Relaxed structures: SrZrO3/SrZr0.25Sn0.75O3 on SrZrO3(001)

Each layer is strained to the substrate's lattice, and an alloy is one ordered cell. In a superlattice, the layers' middles were held while the interfaces relaxed.

Bulk SrZr0.25Sn0.75O3, strained in its (001) plane, started from a⁻a⁻c⁻ tilts (SrZr0.25Sn0.75O3), relaxed in r2SCAN:
{"group": "P-1", "cell": {"a": 5.812, "b": 5.812, "c": 8.057, "alpha": 90.03, "beta": 90.14, "gamma": 90.0}, "sites": [["O", "2i", 0.0121, 0.933, 0.7471], ["O", "2i", 0.2236, 0.2775, 0.5384], ["O", "2i", 0.2243, 0.2794, 0.9649], ["O", "2i", 0.2769, 0.7766, 0.4627], ["O", "2i", 0.2789, 0.7751, 0.0346], ["O", "2i", 0.4837, 0.427, 0.2511], ["Sn", "1b", 0, 0, 0.5], ["Sn", "1e", 0.5, 0.5, 0], ["Sn", "1h", 0.5, 0.5, 0.5], ["Sr", "2i", 0.0257, 0.5043, 0.2519], ["Sr", "2i", 0.4763, 0.0067, 0.7477], ["Zr", "1a", 0, 0, 0]]}

A superlattice of the two layers (72 O, 8 Sn, 24 Sr and 16 Zr atoms), relaxed in r2SCAN:
120
Lattice="5.812 0 0 0 5.812 0 -0.0103 0.0544 48.8445" pbc="T T T"
O 4.141 1.228 0.286
O 4.58 4.133 0.284
O 0.403 0.087 2.038
O 2.502 2.999 2.042
Sr 5.779 2.759 2.056
Sr 2.936 5.666 2.058
O 4.202 1.31 3.728
O 4.514 4.212 3.731
Sn 0.003 0.009 4.03
Sn 2.903 2.917 4.042
O 1.298 1.619 4.342
O 1.611 4.526 4.349
Sr 2.881 0.164 6.035
O 3.331 2.827 6.039
Sr 0.036 3.06 6.03
O 5.418 5.752 6.021
O 1.302 1.641 7.779
O 1.621 4.529 7.775
Zr 5.808 0.02 8.057
Sn 2.902 2.926 8.057
O 4.183 1.323 8.339
O 4.502 4.211 8.335
O 0.384 0.096 10.095
Sr 5.769 2.792 10.09
O 2.477 3.025 10.08
Sr 2.926 5.687 10.086
O 4.193 1.327 11.777
O 4.509 4.23 11.785
Sn 5.806 0.03 12.086
Sn 2.9 2.936 12.086
O 1.291 1.641 12.386
O 1.608 4.544 12.394
Sr 2.875 0.185 14.085
O 3.323 2.846 14.091
Sr 0.032 3.079 14.081
O 5.416 5.775 14.076
O 1.298 1.66 15.837
O 1.618 4.548 15.834
Zr 5.805 0.039 16.117
Sn 2.898 2.945 16.114
O 4.179 1.341 16.397
O 4.499 4.229 16.393
Sr 5.764 2.811 18.148
O 2.472 3.043 18.138
Sr 2.921 5.705 18.143
O 0.379 0.117 18.156
O 4.186 1.342 19.834
O 4.505 4.249 19.84
Sn 2.897 2.953 20.14
Sn 5.798 0.049 20.152
O 1.284 1.659 20.451
O 1.6 4.561 20.453
Sr 2.863 0.206 22.13
O 3.296 2.869 22.144
Sr 0.022 3.113 22.132
O 5.4 5.78 22.148
O 1.224 1.73 23.907
O 1.662 4.636 23.906
Zr -0.003 0.055 24.207
Zr 2.891 2.961 24.203
O 4.139 1.299 24.509
O 4.56 4.205 24.506
Sr 5.769 2.794 26.248
Sr 2.929 5.7 26.248
O 0.413 0.158 26.255
O 2.473 3.065 26.254
O 4.142 1.301 27.989
O 4.555 4.207 27.989
Zr 5.8 0.056 28.312
Zr 2.898 2.962 28.311
O 1.238 1.714 28.629
O 1.647 4.62 28.63
Sr 2.859 0.223 30.364
O 3.327 2.857 30.365
Sr 0.026 3.129 30.364
O 5.37 5.763 30.365
O 1.239 1.712 32.099
O 1.647 4.618 32.099
Zr 5.802 0.054 32.421
Zr 2.896 2.96 32.421
O 4.145 1.302 32.744
O 4.553 4.208 32.744
O 0.423 0.159 34.474
Sr 5.766 2.792 34.474
O 2.463 3.065 34.474
Sr 2.931 5.698 34.474
O 4.145 1.302 36.205
O 4.553 4.208 36.205
Zr 5.802 0.054 36.527
Zr 2.896 2.96 36.527
O 1.239 1.712 36.85
O 1.647 4.618 36.85
Sr 2.86 0.223 38.58
O 3.329 2.856 38.58
Sr 0.025 3.129 38.58
O 5.369 5.762 38.58
O 1.239 1.71 40.307
O 1.646 4.616 40.307
Zr 5.802 0.052 40.631
Zr 2.895 2.958 40.631
O 4.146 1.301 40.955
O 4.551 4.207 40.955
O 0.426 0.154 42.682
Sr 5.764 2.788 42.683
O 2.459 3.061 42.682
Sr 2.934 5.694 42.683
O 4.147 1.302 44.409
O 4.55 4.208 44.409
Zr -0.009 0.051 44.732
Zr 2.894 2.957 44.733
O 1.239 1.708 45.06
O 1.646 4.615 45.06
Sr 2.859 0.223 46.794
O 3.324 2.852 46.785
Sr 0.022 3.127 46.794
O 5.372 5.76 46.785
O 1.237 1.709 48.527
O 1.65 4.616 48.526
Zr 5.792 0.055 48.828
Zr 2.9 2.962 48.832
